Relaxed structures: CuIn5Se8

One point defect at a time was put into CuIn5Se8: Se vacancy (site 3 of 4); In vacancy (site 2 of 4); Li interstitial. The perfect cell has 28 atoms. Its lattice was held, and the atoms relaxed.

CuIn5Se8 (C2), relaxed in PBEsol (VASP):
{"group": "C2", "cell": {"a": 8.116, "b": 11.513, "c": 8.119, "beta": 90.02}, "sites": [["Cu", "2a", 0, 0.9974, 0], ["In", "2a", 0, 0.5097, 0], ["In", "2b", 0, 0.5002, 0.5], ["In", "2b", 0, 0.9894, 0.5], ["In", "4c", 0.2392, 0.7496, 0.7608], ["Se", "4c", 0.0259, 0.3607, 0.7522], ["Se", "4c", 0.0283, 0.8699, 0.2327], ["Se", "4c", 0.2308, 0.1271, 0.9747], ["Se", "4c", 0.2474, 0.1386, 0.5265]]}

A neutral Se vacancy (site 3 of 4) in CuIn5Se8 (C2), 28-atom cell, relaxed in PBEsol (VASP):
27
Lattice="-8.1158 0 -0.0258 -4.0803 -5.7566 8.1061 -4.0803 5.7566 8.1061" pbc="T T T"
Se -6.046 -1.57 3.928
In -8.097 0.096 4.11
In -3.999 0.076 4.056
Se -10.122 -1.598 4.269
Se -8.322 -4.234 6.055
Se -4.057 1.754 6.089
In -6.028 -2.922 6.233
Se -3.823 -4.292 6.278
Se -7.797 1.482 6.25
In -9.826 3.126 6.308
In -8.496 5.214 7.845
Se -9.981 -1.449 7.859
Se -6.019 4.24 7.871
In -12.145 -0.043 8.017
Cu -8.1 0.024 8.128
Cu -4.69 -5.401 8.161
Se -6.191 -1.431 8.334
Se -8.13 -4.474 9.84
In -10.265 -2.912 9.963
Se -8.334 1.495 10.018
Se -11.94 1.661 10.043
Se -12.507 -4.197 10.105
In -6.174 2.903 10.063
Se -6.083 -1.589 11.962
In -12.145 0.019 12.055
In -8.107 0.097 12.181
Se -10.122 -1.621 12.298

A neutral In vacancy (site 2 of 4) in CuIn5Se8 (C2), 28-atom cell, spin-polarized, relaxed in PBEsol (VASP):
27
Lattice="-8.1158 0 -0.0258 -4.0803 -5.7566 8.1061 -4.0803 5.7566 8.1061" pbc="T T T"
Se -6.077 -1.657 3.886
In -8.127 0.007 4.034
In -4.069 0 4.047
Se -10.177 -1.657 4.182
Se -8.246 -4.165 6.073
Se -4.292 1.62 6.077
In -10.102 2.963 6.069
Se -3.708 -4.385 6.243
In -5.876 -3.001 6.216
Se -7.956 1.466 6.18
Se -10.089 -1.543 7.801
Se -5.926 4.311 7.92
Cu -12.13 -5.716 8.087
In -4.098 -0.067 8.1
Cu -8.204 0.041 8.087
In -8.12 5.689 8.099
Se -6.292 -1.446 8.279
Se -10.245 4.213 8.372
Se -12.379 -4.291 9.994
Se -8.511 1.371 9.956
In -6.342 2.755 9.983
Se -7.926 -4.137 10.122
In -10.232 -2.794 10.105
Se -12.088 1.592 10.101
Se -9.9 -1.21 12.097
In -12.207 -0.118 12.14
Se -6.398 -1.21 12.208

A neutral Li interstitial in CuIn5Se8 (C2), 28-atom cell, relaxed in PBEsol (VASP):
29
Lattice="-8.1158 0 -0.0258 -4.0803 -5.7566 8.1061 -4.0803 5.7566 8.1061" pbc="T T T"
Cu -0.112 0.035 0.097
Se -6.161 -1.544 3.8
In -4.04 -0.027 4.069
In -8.238 0.093 4.062
Se -10.164 -1.702 4.294
Se -8.337 -4.184 6.059
In -6.08 -2.838 6.114
Se -4.288 1.608 6.099
Se -7.913 1.59 6.153
In -10.122 2.917 6.187
Se -3.874 -4.14 6.399
Se -5.943 4.178 7.834
Se -9.918 -1.512 7.931
Cu -8.129 0.127 7.997
In -12.039 -0.069 8.102
In -8.083 5.595 8.055
Se -6.195 -1.338 8.203
Se -10.351 4.369 8.313
In -10.413 -3.305 9.922
Se -12.851 -4.291 10.04
Li -8.023 -1.507 9.992
Se -8.316 1.447 10.04
In -6.156 2.867 10.045
Se -7.788 -4.228 10.087
Se -11.917 1.656 10.097
Se -6.152 -1.484 12.025
In -12.077 -0.023 12.098
Se -10.018 -1.595 12.203
In -8.134 0.263 12.363
